Relaxed surfaces of Cr5B3 (I4/mcm)

Miller indices refer to the conventional cell with roughly a = 5.4 Å, c = 9.9 Å. A slab's termination, or an adsorbate's site, needn't be the most stable one. Unless it was free, the lattice is the bulk crystal's, which may come from another functional.

A (213) slab (48 B and 80 Cr atoms), relaxed in r2SCAN:
128
Lattice="6.2409 0 0 -1.551 23.736 0 0 0 22.0744" pbc="T T F"
Cr -1.325 23.699 7.299
B 0.594 5.729 7.798
B 1.159 8.789 7.844
B 2.915 17.581 7.803
B 3.511 20.603 7.845
Cr 2.339 4.551 7.92
B 4.26 7.794 7.855
Cr 4.66 16.403 7.929
B 0.35 19.651 7.859
Cr 3.896 0.348 8.016
B 3.456 22.302 8.002
Cr 0.095 3.714 8.139
Cr -0.063 12.229 8.059
Cr 1.521 1.706 8.162
B 5.561 1.68 8.175
Cr 3.07 9.546 8.218
B 1.131 10.467 8.152
Cr 3.856 13.574 8.201
Cr 2.42 15.564 8.153
Cr -0.827 21.426 8.176
Cr 4.641 5.706 8.268
Cr 2.277 7.025 8.336
B 1.662 13.556 8.313
Cr 0.727 17.562 8.276
Cr 4.616 18.858 8.344
Cr 5.447 9.546 8.379
Cr 1.55 21.405 8.358
Cr 3.894 3.002 8.601
B 4.309 11.398 8.623
Cr -0.027 14.867 8.635
B 0.398 23.27 8.577
Cr -0.06 7.413 8.893
Cr 2.271 19.272 8.893
Cr 2.313 11.819 9.405
Cr 4.664 23.699 9.522
B 1.946 3.326 9.619
B 4.262 15.19 9.64
B 4.531 1.303 9.719
B 0.633 13.168 9.745
B 5.074 4.313 9.792
B 1.158 16.18 9.805
Cr 0.773 5.212 9.936
Cr 3.873 7.831 9.933
Cr 3.097 17.071 9.949
Cr -0.017 19.693 9.943
Cr 1.516 9.147 9.954
Cr 0.006 11.11 10.001
Cr 3.86 21.013 9.958
Cr 2.363 22.969 9.987
Cr 2.369 1.183 10.159
Cr -0.031 2.508 10.222
Cr 3.114 5.147 10.242
Cr 4.687 13.065 10.154
B 5.066 6.06 10.283
B 5.614 9.021 10.348
Cr 2.291 14.396 10.27
Cr -0.795 17.006 10.25
B 1.155 17.927 10.295
B 1.72 20.884 10.341
B 1.933 7.003 10.6
Cr 3.924 10.36 10.579
B 4.271 18.883 10.566
Cr 0.027 22.23 10.567
Cr 3.894 2.928 11.016
Cr 0.002 14.799 11.058
Cr -0.028 7.367 11.495
B 1.963 10.724 11.475
Cr 2.318 19.233 11.508
B 4.315 22.58 11.509
B 4.523 8.706 11.727
B 0.625 20.579 11.733
Cr 4.691 0.721 11.824
Cr 1.605 3.332 11.805
B 5.071 11.668 11.791
Cr 0.782 12.58 11.833
B 1.19 23.537 11.78
Cr 5.45 4.662 11.92
Cr 3.927 15.22 11.852
Cr 1.527 16.544 11.915
Cr 0.799 0.656 12.125
Cr 3.89 6.617 12.074
Cr 2.38 8.58 12.121
Cr 0.022 9.896 12.141
Cr 3.122 12.515 12.138
Cr -0.018 18.494 12.088
Cr 4.726 20.451 12.117
Cr 2.362 21.77 12.132
B 2.738 1.547 12.269
B 3.263 4.559 12.329
B 5.062 13.414 12.282
B 5.875 2.538 12.434
B -0.635 16.425 12.356
B 1.95 14.401 12.455
Cr 3.922 17.765 12.552
Cr 1.583 5.908 12.669
Cr 3.956 10.314 13.182
Cr 0.074 22.192 13.182
Cr 3.923 2.86 13.439
B -0.413 6.329 13.452
Cr 0.002 14.726 13.474
B 1.947 18.193 13.497
Cr 4.69 8.181 13.696
Cr 1.619 10.702 13.739
Cr 0.795 20.058 13.716
Cr 3.97 22.605 13.731
Cr 3.169 0.166 13.799
B 2.234 4.171 13.762
Cr -0.745 12.021 13.807
Cr 1.476 2.163 13.922
Cr 0.04 4.153 13.873
B 2.765 7.26 13.923
Cr 0.826 8.181 13.857
Cr 3.801 14.013 13.936
Cr 2.375 16.021 13.913
B 4.576 16.048 13.899
Cr 3.172 20.038 13.898
Cr 3.959 5.498 14.015
Cr 5.477 1.324 14.146
Cr 0 17.379 14.058
B -1.111 19.161 14.072
B 2.737 8.938 14.23
B -0.365 9.933 14.219
Cr 1.557 13.177 14.154
B -1.166 20.861 14.229
B 1.995 21.812 14.216
B 0.981 0.147 14.272
B 3.302 11.999 14.276
Cr 3.67 17.765 14.775

A (213) slab with N added as an adsorbate (48 B, 80 Cr and 1 N atoms), relaxed in r2SCAN with the first 65 atoms held:
129
Lattice="6.2409 0 0 -1.551 23.736 0 0 0 22.0744" pbc="T T F"
Cr -1.325 23.699 6.049
B 0.594 5.729 6.548
B 4.26 7.794 6.605
B 1.159 8.789 6.594
B 2.915 17.581 6.553
B 0.35 19.651 6.609
B 3.511 20.603 6.595
Cr 2.339 4.551 6.67
Cr 4.66 16.403 6.679
Cr 3.896 0.348 6.766
Cr -0.063 12.229 6.809
B 3.456 22.302 6.752
Cr 1.521 1.706 6.912
B 5.561 1.68 6.925
Cr 0.095 3.714 6.889
B 1.131 10.467 6.902
Cr 2.42 15.564 6.903
Cr -0.827 21.426 6.926
Cr 4.641 5.706 7.018
Cr 3.07 9.546 6.968
Cr 3.856 13.574 6.951
Cr 0.727 17.562 7.026
Cr 2.277 7.025 7.086
Cr 5.447 9.546 7.129
B 1.662 13.556 7.063
Cr 4.616 18.858 7.094
Cr 1.55 21.405 7.108
B 0.398 23.27 7.327
Cr 3.894 3.002 7.351
B 4.309 11.398 7.373
Cr -0.027 14.867 7.385
Cr -0.06 7.413 7.643
Cr 2.271 19.272 7.643
Cr 2.313 11.819 8.155
Cr 4.664 23.699 8.272
B 1.946 3.326 8.369
B 4.262 15.19 8.39
B 4.531 1.303 8.469
B 5.074 4.313 8.542
B 0.633 13.168 8.495
B 1.158 16.18 8.555
Cr 0.773 5.212 8.686
Cr 3.873 7.831 8.683
Cr 1.516 9.147 8.704
Cr 3.097 17.071 8.699
Cr -0.017 19.693 8.693
Cr 3.86 21.013 8.708
Cr 2.363 22.969 8.737
Cr 0.006 11.11 8.751
Cr 2.369 1.183 8.909
Cr 4.687 13.065 8.904
Cr -0.031 2.508 8.972
Cr 3.114 5.147 8.992
B 5.066 6.06 9.033
Cr 2.291 14.396 9.02
Cr -0.795 17.006 9
B 1.155 17.927 9.045
B 5.614 9.021 9.098
B 1.72 20.884 9.091
B 1.933 7.003 9.35
Cr 3.924 10.36 9.329
B 4.271 18.883 9.316
Cr 0.027 22.23 9.317
Cr 3.894 2.928 9.766
Cr 0.002 14.799 9.808
Cr -0.028 7.369 10.243
B 1.963 10.726 10.224
Cr 2.32 19.231 10.257
B 4.321 22.586 10.257
B 4.525 8.71 10.477
B 5.071 11.669 10.541
B 0.625 20.572 10.478
B 1.193 23.532 10.529
Cr 4.691 0.716 10.584
Cr 1.602 3.321 10.576
Cr 0.782 12.581 10.582
Cr 3.925 15.219 10.603
Cr 5.457 4.663 10.666
Cr 1.527 16.545 10.664
Cr 3.892 6.628 10.816
Cr -0.024 18.49 10.836
Cr 0.808 0.663 10.917
Cr 2.382 8.584 10.869
Cr 0.024 9.898 10.891
Cr 3.122 12.516 10.888
Cr 4.722 20.452 10.864
Cr 2.36 21.766 10.882
B 2.726 1.547 10.991
B 3.252 4.589 11.043
B 5.062 13.416 11.031
B -0.637 16.423 11.105
B 5.868 2.521 11.227
B 1.949 14.4 11.205
Cr 3.92 17.762 11.299
Cr 1.578 5.918 11.416
Cr 3.959 10.318 11.932
Cr 0.059 22.171 11.899
Cr 3.913 2.956 12.197
B -0.402 6.327 12.215
Cr 0 14.727 12.224
B 1.943 18.19 12.246
Cr 4.694 8.184 12.447
B 2.224 4.198 12.476
Cr 1.621 10.707 12.489
Cr 0.782 20.053 12.46
Cr 3.963 22.62 12.466
Cr 3.172 0.131 12.592
Cr 0.064 4.134 12.605
Cr 0.826 8.19 12.604
Cr -0.744 12.024 12.556
B 4.573 16.048 12.65
Cr 3.968 5.512 12.736
B 2.765 7.267 12.67
Cr 3.801 14.014 12.686
Cr 2.371 16.02 12.662
Cr 3.167 20.024 12.651
Cr 1.69 2.119 12.825
Cr -0.003 17.38 12.807
B -1.117 19.158 12.827
Cr 1.557 13.177 12.904
B 0.969 0.131 13
Cr 5.475 1.304 12.989
B 2.739 8.943 12.979
B -0.363 9.939 12.97
B 3.304 12.001 13.028
B -1.179 20.86 12.972
B 1.98 21.787 12.955
N 3.624 1.676 13.503
Cr 3.667 17.767 13.526

A (213) slab with N added as an adsorbate (48 B, 80 Cr and 1 N atoms), relaxed in r2SCAN with the first 65 atoms held:
129
Lattice="6.2409 0 0 -1.551 23.736 0 0 0 22.0744" pbc="T T F"
Cr -1.325 23.699 6.049
B 0.594 5.729 6.548
B 4.26 7.794 6.605
B 1.159 8.789 6.594
B 2.915 17.581 6.553
B 0.35 19.651 6.609
B 3.511 20.603 6.595
Cr 2.339 4.551 6.67
Cr 4.66 16.403 6.679
Cr 3.896 0.348 6.766
Cr -0.063 12.229 6.809
B 3.456 22.302 6.752
Cr 1.521 1.706 6.912
B 5.561 1.68 6.925
Cr 0.095 3.714 6.889
B 1.131 10.467 6.902
Cr 2.42 15.564 6.903
Cr -0.827 21.426 6.926
Cr 4.641 5.706 7.018
Cr 3.07 9.546 6.968
Cr 3.856 13.574 6.951
Cr 0.727 17.562 7.026
Cr 2.277 7.025 7.086
Cr 5.447 9.546 7.129
B 1.662 13.556 7.063
Cr 4.616 18.858 7.094
Cr 1.55 21.405 7.108
B 0.398 23.27 7.327
Cr 3.894 3.002 7.351
B 4.309 11.398 7.373
Cr -0.027 14.867 7.385
Cr -0.06 7.413 7.643
Cr 2.271 19.272 7.643
Cr 2.313 11.819 8.155
Cr 4.664 23.699 8.272
B 1.946 3.326 8.369
B 4.262 15.19 8.39
B 4.531 1.303 8.469
B 5.074 4.313 8.542
B 0.633 13.168 8.495
B 1.158 16.18 8.555
Cr 0.773 5.212 8.686
Cr 3.873 7.831 8.683
Cr 1.516 9.147 8.704
Cr 3.097 17.071 8.699
Cr -0.017 19.693 8.693
Cr 3.86 21.013 8.708
Cr 2.363 22.969 8.737
Cr 0.006 11.11 8.751
Cr 2.369 1.183 8.909
Cr 4.687 13.065 8.904
Cr -0.031 2.508 8.972
Cr 3.114 5.147 8.992
B 5.066 6.06 9.033
Cr 2.291 14.396 9.02
Cr -0.795 17.006 9
B 1.155 17.927 9.045
B 5.614 9.021 9.098
B 1.72 20.884 9.091
B 1.933 7.003 9.35
Cr 3.924 10.36 9.329
B 4.271 18.883 9.316
Cr 0.027 22.23 9.317
Cr 3.894 2.928 9.766
Cr 0.002 14.799 9.808
Cr -0.026 7.367 10.245
B 1.963 10.724 10.224
Cr 2.318 19.233 10.259
B 4.317 22.586 10.256
B 4.525 8.706 10.476
B 5.072 11.666 10.541
B 0.626 20.577 10.483
B 1.183 23.54 10.529
Cr 4.689 0.711 10.559
Cr 1.59 3.33 10.568
Cr 5.435 4.669 10.632
Cr 0.784 12.578 10.583
Cr 3.927 15.218 10.603
Cr 1.527 16.544 10.666
Cr 3.892 6.617 10.82
Cr -0.021 18.493 10.835
Cr 0.794 0.663 10.879
Cr 2.382 8.579 10.87
Cr 0.026 9.894 10.892
Cr 3.123 12.513 10.888
Cr 4.725 20.451 10.864
Cr 2.365 21.777 10.884
B 2.728 1.551 11.022
B 5.064 13.413 11.033
B 3.265 4.563 11.062
B -0.636 16.424 11.106
B 5.84 2.544 11.168
B 1.95 14.4 11.205
Cr 3.921 17.764 11.303
Cr 1.59 5.911 11.412
Cr 3.961 10.309 11.933
Cr 0.079 22.185 11.923
Cr 3.883 2.864 12.16
B -0.399 6.298 12.18
Cr 0.002 14.724 12.223
B 1.946 18.191 12.249
Cr 4.698 8.174 12.444
Cr 3.178 0.168 12.548
B 2.235 4.197 12.479
Cr 1.625 10.699 12.489
Cr 0.793 20.053 12.467
Cr 3.955 22.61 12.474
Cr 0.828 8.173 12.601
Cr -0.742 12.018 12.557
B 4.575 16.047 12.649
Cr 3.17 20.037 12.647
Cr 0.058 4.092 12.743
B 2.773 7.25 12.673
Cr 3.801 14.012 12.685
Cr 2.373 16.018 12.663
Cr 1.579 2.158 12.791
Cr 3.979 5.485 12.752
Cr -0.002 17.382 12.809
B -1.114 19.163 12.822
Cr 1.56 13.176 12.904
B 0.974 0.134 12.959
Cr 5.542 1.391 12.986
B 2.74 8.93 12.977
B -0.36 9.928 12.969
B 3.305 11.996 13.026
B -1.171 20.865 12.97
B 1.987 21.806 12.964
Cr 3.672 17.766 13.528
N 0.072 2.732 13.901

A (213) slab with O added as an adsorbate (48 B, 80 Cr and 1 O atoms), relaxed in r2SCAN with the first 65 atoms held:
129
Lattice="6.2409 0 0 -1.551 23.736 0 0 0 22.0744" pbc="T T F"
Cr -1.325 23.699 6.049
B 0.594 5.729 6.548
B 4.26 7.794 6.605
B 1.159 8.789 6.594
B 2.915 17.581 6.553
B 0.35 19.651 6.609
B 3.511 20.603 6.595
Cr 2.339 4.551 6.67
Cr 4.66 16.403 6.679
Cr 3.896 0.348 6.766
Cr -0.063 12.229 6.809
B 3.456 22.302 6.752
Cr 1.521 1.706 6.912
B 5.561 1.68 6.925
Cr 0.095 3.714 6.889
B 1.131 10.467 6.902
Cr 2.42 15.564 6.903
Cr -0.827 21.426 6.926
Cr 4.641 5.706 7.018
Cr 3.07 9.546 6.968
Cr 3.856 13.574 6.951
Cr 0.727 17.562 7.026
Cr 2.277 7.025 7.086
Cr 5.447 9.546 7.129
B 1.662 13.556 7.063
Cr 4.616 18.858 7.094
Cr 1.55 21.405 7.108
B 0.398 23.27 7.327
Cr 3.894 3.002 7.351
B 4.309 11.398 7.373
Cr -0.027 14.867 7.385
Cr -0.06 7.413 7.643
Cr 2.271 19.272 7.643
Cr 2.313 11.819 8.155
Cr 4.664 23.699 8.272
B 1.946 3.326 8.369
B 4.262 15.19 8.39
B 4.531 1.303 8.469
B 5.074 4.313 8.542
B 0.633 13.168 8.495
B 1.158 16.18 8.555
Cr 0.773 5.212 8.686
Cr 3.873 7.831 8.683
Cr 1.516 9.147 8.704
Cr 3.097 17.071 8.699
Cr -0.017 19.693 8.693
Cr 3.86 21.013 8.708
Cr 2.363 22.969 8.737
Cr 0.006 11.11 8.751
Cr 2.369 1.183 8.909
Cr 4.687 13.065 8.904
Cr -0.031 2.508 8.972
Cr 3.114 5.147 8.992
B 5.066 6.06 9.033
Cr 2.291 14.396 9.02
Cr -0.795 17.006 9
B 1.155 17.927 9.045
B 5.614 9.021 9.098
B 1.72 20.884 9.091
B 1.933 7.003 9.35
Cr 3.924 10.36 9.329
B 4.271 18.883 9.316
Cr 0.027 22.23 9.317
Cr 3.894 2.928 9.766
Cr 0.002 14.799 9.808
Cr -0.03 7.367 10.238
B 1.962 10.722 10.226
Cr 2.32 19.234 10.258
B 4.312 22.586 10.255
Cr 1.609 3.33 10.546
B 4.521 8.712 10.472
B 5.07 11.664 10.543
B 0.626 20.579 10.483
B 1.19 23.536 10.527
Cr 4.682 0.734 10.584
Cr 0.782 12.577 10.584
Cr 3.927 15.218 10.604
Cr 5.45 4.668 10.661
Cr 1.528 16.544 10.667
Cr 3.887 6.628 10.806
Cr -0.019 18.496 10.84
Cr 0.804 0.653 10.872
Cr 2.374 8.572 10.871
Cr 0.025 9.891 10.893
Cr 3.122 12.511 10.889
Cr 4.724 20.458 10.867
Cr 2.361 21.773 10.881
B 2.734 1.546 11.01
B 5.062 13.411 11.034
B 3.264 4.569 11.086
B -0.635 16.425 11.107
B 5.871 2.53 11.179
B 1.95 14.399 11.206
Cr 3.921 17.766 11.302
Cr 1.606 5.913 11.395
Cr 3.953 10.303 11.936
Cr 0.077 22.19 11.928
B 5.825 6.316 12.145
Cr 3.874 2.904 12.245
Cr 0.001 14.724 12.224
B 1.946 18.196 12.25
Cr 4.687 8.161 12.426
Cr 3.166 0.17 12.546
B 2.144 4.195 12.463
Cr 1.625 10.688 12.495
Cr 0.794 20.066 12.469
Cr 3.975 22.643 12.474
Cr 1.471 2.163 12.65
Cr 0.823 8.161 12.596
Cr -0.745 12.012 12.558
B 4.575 16.047 12.65
Cr 3.171 20.04 12.65
Cr 0.026 4.08 12.681
B 2.773 7.224 12.683
Cr 3.799 14.01 12.685
Cr 2.373 16.021 12.662
Cr 3.99 5.416 12.827
Cr -0.002 17.383 12.808
B -1.112 19.167 12.825
Cr 5.486 1.277 12.912
Cr 1.554 13.169 12.902
B 0.999 0.148 13.025
B 2.737 8.906 12.983
B -0.368 9.918 12.966
B 3.302 11.993 13.028
B -1.172 20.87 12.976
B 1.999 21.822 12.964
Cr 3.671 17.77 13.525
O 4.744 3.889 13.683

A (213) slab with O added as an adsorbate (48 B, 80 Cr and 1 O atoms), relaxed in r2SCAN with the first 65 atoms held:
129
Lattice="6.2409 0 0 -1.551 23.736 0 0 0 22.0744" pbc="T T F"
Cr -1.325 23.699 6.049
B 0.594 5.729 6.548
B 4.26 7.794 6.605
B 1.159 8.789 6.594
B 2.915 17.581 6.553
B 0.35 19.651 6.609
B 3.511 20.603 6.595
Cr 2.339 4.551 6.67
Cr 4.66 16.403 6.679
Cr 3.896 0.348 6.766
Cr -0.063 12.229 6.809
B 3.456 22.302 6.752
Cr 1.521 1.706 6.912
B 5.561 1.68 6.925
Cr 0.095 3.714 6.889
B 1.131 10.467 6.902
Cr 2.42 15.564 6.903
Cr -0.827 21.426 6.926
Cr 4.641 5.706 7.018
Cr 3.07 9.546 6.968
Cr 3.856 13.574 6.951
Cr 0.727 17.562 7.026
Cr 2.277 7.025 7.086
Cr 5.447 9.546 7.129
B 1.662 13.556 7.063
Cr 4.616 18.858 7.094
Cr 1.55 21.405 7.108
B 0.398 23.27 7.327
Cr 3.894 3.002 7.351
B 4.309 11.398 7.373
Cr -0.027 14.867 7.385
Cr -0.06 7.413 7.643
Cr 2.271 19.272 7.643
Cr 2.313 11.819 8.155
Cr 4.664 23.699 8.272
B 1.946 3.326 8.369
B 4.262 15.19 8.39
B 4.531 1.303 8.469
B 5.074 4.313 8.542
B 0.633 13.168 8.495
B 1.158 16.18 8.555
Cr 0.773 5.212 8.686
Cr 3.873 7.831 8.683
Cr 1.516 9.147 8.704
Cr 3.097 17.071 8.699
Cr -0.017 19.693 8.693
Cr 3.86 21.013 8.708
Cr 2.363 22.969 8.737
Cr 0.006 11.11 8.751
Cr 2.369 1.183 8.909
Cr 4.687 13.065 8.904
Cr -0.031 2.508 8.972
Cr 3.114 5.147 8.992
B 5.066 6.06 9.033
Cr 2.291 14.396 9.02
Cr -0.795 17.006 9
B 1.155 17.927 9.045
B 5.614 9.021 9.098
B 1.72 20.884 9.091
B 1.933 7.003 9.35
Cr 3.924 10.36 9.329
B 4.271 18.883 9.316
Cr 0.027 22.23 9.317
Cr 3.894 2.928 9.766
Cr 0.002 14.799 9.808
Cr -0.028 7.367 10.244
B 1.963 10.725 10.224
Cr 2.319 19.232 10.256
B 4.319 22.584 10.256
B 4.525 8.708 10.478
B 5.072 11.668 10.541
B 0.625 20.578 10.482
B 1.189 23.529 10.533
Cr 4.69 0.718 10.57
Cr 1.6 3.322 10.575
Cr 0.783 12.58 10.582
Cr 3.926 15.219 10.603
Cr 5.454 4.661 10.665
Cr 1.527 16.545 10.666
Cr 3.895 6.623 10.82
Cr -0.022 18.493 10.837
Cr 0.803 0.666 10.912
Cr 2.382 8.582 10.87
Cr 0.024 9.897 10.892
Cr 3.123 12.515 10.888
Cr 4.724 20.453 10.865
Cr 2.363 21.764 10.877
B 2.726 1.546 10.989
B 5.063 13.415 11.032
B 3.257 4.578 11.053
B -0.636 16.425 11.105
B 5.864 2.518 11.217
B 1.95 14.401 11.206
Cr 3.92 17.766 11.301
Cr 1.584 5.916 11.416
Cr 3.96 10.316 11.932
Cr 0.067 22.187 11.916
Cr 3.914 2.925 12.172
B -0.401 6.323 12.212
Cr 0.001 14.727 12.224
B 1.944 18.194 12.246
Cr 4.695 8.18 12.447
B 2.222 4.197 12.486
Cr 1.623 10.704 12.49
Cr 0.789 20.061 12.464
Cr 3.967 22.623 12.466
Cr 3.206 0.144 12.565
Cr 0.055 4.13 12.604
Cr 0.828 8.185 12.605
Cr -0.742 12.023 12.557
B 4.575 16.05 12.649
Cr 3.167 20.034 12.644
Cr 3.97 5.504 12.745
B 2.769 7.262 12.672
Cr 3.802 14.015 12.685
Cr 2.374 16.022 12.663
Cr 1.663 2.119 12.8
Cr -0.002 17.384 12.807
B -1.116 19.164 12.826
Cr 1.557 13.177 12.904
B 0.945 0.143 13.004
Cr 5.468 1.322 12.967
B 2.741 8.94 12.979
B -0.362 9.936 12.97
B 3.304 12 13.027
B -1.176 20.866 12.972
B 1.984 21.809 12.955
Cr 3.668 17.768 13.526
O 3.566 1.705 13.609

A (213) slab with N added as an adsorbate (48 B, 80 Cr and 1 N atoms), relaxed in HSE06+D4 with the first 65 atoms held:
129
Lattice="6.2409 0 0 -1.551 23.736 0 0 0 22.0744" pbc="T T F"
Cr -1.325 23.699 6.049
B 0.594 5.729 6.548
B 4.26 7.794 6.605
B 1.159 8.789 6.594
B 2.915 17.581 6.553
B 0.35 19.651 6.609
B 3.511 20.603 6.595
Cr 2.339 4.551 6.67
Cr 4.66 16.403 6.679
Cr 3.896 0.348 6.766
Cr -0.063 12.229 6.809
B 3.456 22.302 6.752
Cr 1.521 1.706 6.912
B 5.561 1.68 6.925
Cr 0.095 3.714 6.889
B 1.131 10.467 6.902
Cr 2.42 15.564 6.903
Cr -0.827 21.426 6.926
Cr 4.641 5.706 7.018
Cr 3.07 9.546 6.968
Cr 3.856 13.574 6.951
Cr 0.727 17.562 7.026
Cr 2.277 7.025 7.086
Cr 5.447 9.546 7.129
B 1.662 13.556 7.063
Cr 4.616 18.858 7.094
Cr 1.55 21.405 7.108
B 0.398 23.27 7.327
Cr 3.894 3.002 7.351
B 4.309 11.398 7.373
Cr -0.027 14.867 7.385
Cr -0.06 7.413 7.643
Cr 2.271 19.272 7.643
Cr 2.313 11.819 8.155
Cr 4.664 23.699 8.272
B 1.946 3.326 8.369
B 4.262 15.19 8.39
B 4.531 1.303 8.469
B 5.074 4.313 8.542
B 0.633 13.168 8.495
B 1.158 16.18 8.555
Cr 0.773 5.212 8.686
Cr 3.873 7.831 8.683
Cr 1.516 9.147 8.704
Cr 3.097 17.071 8.699
Cr -0.017 19.693 8.693
Cr 3.86 21.013 8.708
Cr 2.363 22.969 8.737
Cr 0.006 11.11 8.751
Cr 2.369 1.183 8.909
Cr 4.687 13.065 8.904
Cr -0.031 2.508 8.972
Cr 3.114 5.147 8.992
B 5.066 6.06 9.033
Cr 2.291 14.396 9.02
Cr -0.795 17.006 9
B 1.155 17.927 9.045
B 5.614 9.021 9.098
B 1.72 20.884 9.091
B 1.933 7.003 9.35
Cr 3.924 10.36 9.329
B 4.271 18.883 9.316
Cr 0.027 22.23 9.317
Cr 3.894 2.928 9.766
Cr 0.002 14.799 9.808
Cr -0.038 7.368 10.214
B 1.966 10.726 10.176
Cr 2.312 19.224 10.217
B 4.323 22.592 10.21
B 4.518 8.71 10.444
B 0.624 20.572 10.443
Cr 4.685 0.705 10.543
Cr 1.611 3.305 10.536
B 5.07 11.66 10.501
B 1.194 23.523 10.492
Cr 0.792 12.568 10.568
Cr 3.93 15.207 10.563
Cr 5.451 4.657 10.66
Cr 1.541 16.551 10.653
Cr 3.871 6.63 10.78
Cr 2.366 8.585 10.828
Cr 3.114 12.513 10.828
Cr -0.042 18.496 10.805
Cr 4.707 20.46 10.814
Cr 0.809 0.679 10.86
B 2.727 1.539 10.949
Cr 0.029 9.903 10.858
Cr 2.367 21.776 10.852
B 3.246 4.597 11.01
B 5.064 13.4 11.01
B -0.651 16.429 11.065
B 5.853 2.516 11.172
B 1.944 14.408 11.154
Cr 3.89 17.767 11.262
Cr 1.55 5.911 11.369
Cr 0.036 22.165 11.83
Cr 3.936 10.311 11.868
Cr 3.859 2.919 12.144
B 5.783 6.344 12.15
Cr -0.007 14.71 12.159
B 1.913 18.216 12.189
B 2.221 4.217 12.42
Cr 4.669 8.203 12.381
Cr 1.617 10.678 12.43
Cr 0.769 20.087 12.392
Cr 3.968 22.622 12.397
Cr 3.126 0.161 12.535
Cr 0.055 4.161 12.535
Cr 0.821 8.183 12.492
Cr 5.432 12.001 12.5
B 2.745 7.261 12.592
Cr 3.737 14.033 12.559
Cr 2.352 16.043 12.588
B 4.559 16.054 12.574
Cr 3.156 20.052 12.561
Cr 1.589 2.155 12.712
Cr 3.929 5.531 12.688
Cr -0.034 17.418 12.714
B -1.133 19.173 12.744
Cr 1.524 13.176 12.804
B 0.978 0.125 12.896
Cr 5.485 1.311 12.903
B 2.721 8.935 12.911
B -0.364 9.95 12.895
B 3.279 12.01 12.929
B -1.197 20.874 12.901
B 1.971 21.819 12.881
N 3.696 1.639 13.435
Cr 3.643 17.789 13.425

A (213) slab with O added as an adsorbate (48 B, 80 Cr and 1 O atoms), relaxed in HSE06+D4 with the first 65 atoms held:
129
Lattice="6.2409 0 0 -1.551 23.736 0 0 0 22.0744" pbc="T T F"
Cr -1.325 23.699 6.049
B 0.594 5.729 6.548
B 4.26 7.794 6.605
B 1.159 8.789 6.594
B 2.915 17.581 6.553
B 0.35 19.651 6.609
B 3.511 20.603 6.595
Cr 2.339 4.551 6.67
Cr 4.66 16.403 6.679
Cr 3.896 0.348 6.766
Cr -0.063 12.229 6.809
B 3.456 22.302 6.752
Cr 1.521 1.706 6.912
B 5.561 1.68 6.925
Cr 0.095 3.714 6.889
B 1.131 10.467 6.902
Cr 2.42 15.564 6.903
Cr -0.827 21.426 6.926
Cr 4.641 5.706 7.018
Cr 3.07 9.546 6.968
Cr 3.856 13.574 6.951
Cr 0.727 17.562 7.026
Cr 2.277 7.025 7.086
Cr 5.447 9.546 7.129
B 1.662 13.556 7.063
Cr 4.616 18.858 7.094
Cr 1.55 21.405 7.108
B 0.398 23.27 7.327
Cr 3.894 3.002 7.351
B 4.309 11.398 7.373
Cr -0.027 14.867 7.385
Cr -0.06 7.413 7.643
Cr 2.271 19.272 7.643
Cr 2.313 11.819 8.155
Cr 4.664 23.699 8.272
B 1.946 3.326 8.369
B 4.262 15.19 8.39
B 4.531 1.303 8.469
B 5.074 4.313 8.542
B 0.633 13.168 8.495
B 1.158 16.18 8.555
Cr 0.773 5.212 8.686
Cr 3.873 7.831 8.683
Cr 1.516 9.147 8.704
Cr 3.097 17.071 8.699
Cr -0.017 19.693 8.693
Cr 3.86 21.013 8.708
Cr 2.363 22.969 8.737
Cr 0.006 11.11 8.751
Cr 2.369 1.183 8.909
Cr 4.687 13.065 8.904
Cr -0.031 2.508 8.972
Cr 3.114 5.147 8.992
B 5.066 6.06 9.033
Cr 2.291 14.396 9.02
Cr -0.795 17.006 9
B 1.155 17.927 9.045
B 5.614 9.021 9.098
B 1.72 20.884 9.091
B 1.933 7.003 9.35
Cr 3.924 10.36 9.329
B 4.271 18.883 9.316
Cr 0.027 22.23 9.317
Cr 3.894 2.928 9.766
Cr 0.002 14.799 9.808
Cr -0.039 7.364 10.199
B 1.967 10.723 10.177
Cr 2.31 19.227 10.223
B 4.311 22.588 10.212
B 4.517 8.711 10.438
Cr 1.621 3.315 10.513
B 5.069 11.654 10.504
B 0.623 20.581 10.452
B 1.191 23.525 10.486
Cr 4.681 0.728 10.55
Cr 5.46 4.658 10.649
Cr 0.789 12.564 10.569
Cr 3.933 15.206 10.566
Cr 1.542 16.553 10.655
Cr 0.813 0.659 10.795
Cr 3.873 6.635 10.775
Cr 2.356 8.574 10.829
Cr 3.116 12.508 10.833
Cr -0.038 18.5 10.808
Cr 4.709 20.472 10.814
Cr 2.361 21.775 10.843
Cr 0.033 9.893 10.858
B 2.742 1.539 10.992
B 3.269 4.575 11.047
B 5.065 13.396 11.014
B 5.871 2.517 11.127
B -0.649 16.431 11.068
B 1.946 14.404 11.152
Cr 1.61 5.911 11.336
Cr 3.891 17.768 11.265
Cr 3.932 10.294 11.872
Cr 0.057 22.19 11.866
B 5.795 6.323 12.062
Cr 3.87 2.904 12.186
Cr -0.002 14.71 12.158
B 1.917 18.218 12.194
B 2.135 4.204 12.398
Cr 4.661 8.174 12.36
Cr 1.625 10.659 12.437
Cr 0.777 20.097 12.404
Cr 3.983 22.675 12.4
Cr 3.13 0.147 12.488
Cr 1.427 2.188 12.542
Cr 0.819 8.159 12.492
Cr 5.434 11.99 12.503
Cr 0.002 4.085 12.618
B 2.755 7.215 12.61
Cr 3.735 14.028 12.561
Cr 2.346 16.038 12.587
B 4.559 16.05 12.575
Cr 3.158 20.066 12.557
Cr -0.036 17.425 12.717
B -1.13 19.185 12.742
Cr 5.469 1.255 12.813
Cr 3.981 5.427 12.78
Cr 1.521 13.167 12.801
B 1.001 0.162 12.938
B 2.72 8.899 12.916
B -0.365 9.931 12.89
B 3.279 12.001 12.931
B -1.194 20.889 12.902
B 1.996 21.843 12.894
Cr 3.65 17.793 13.422
O 4.731 3.904 13.615
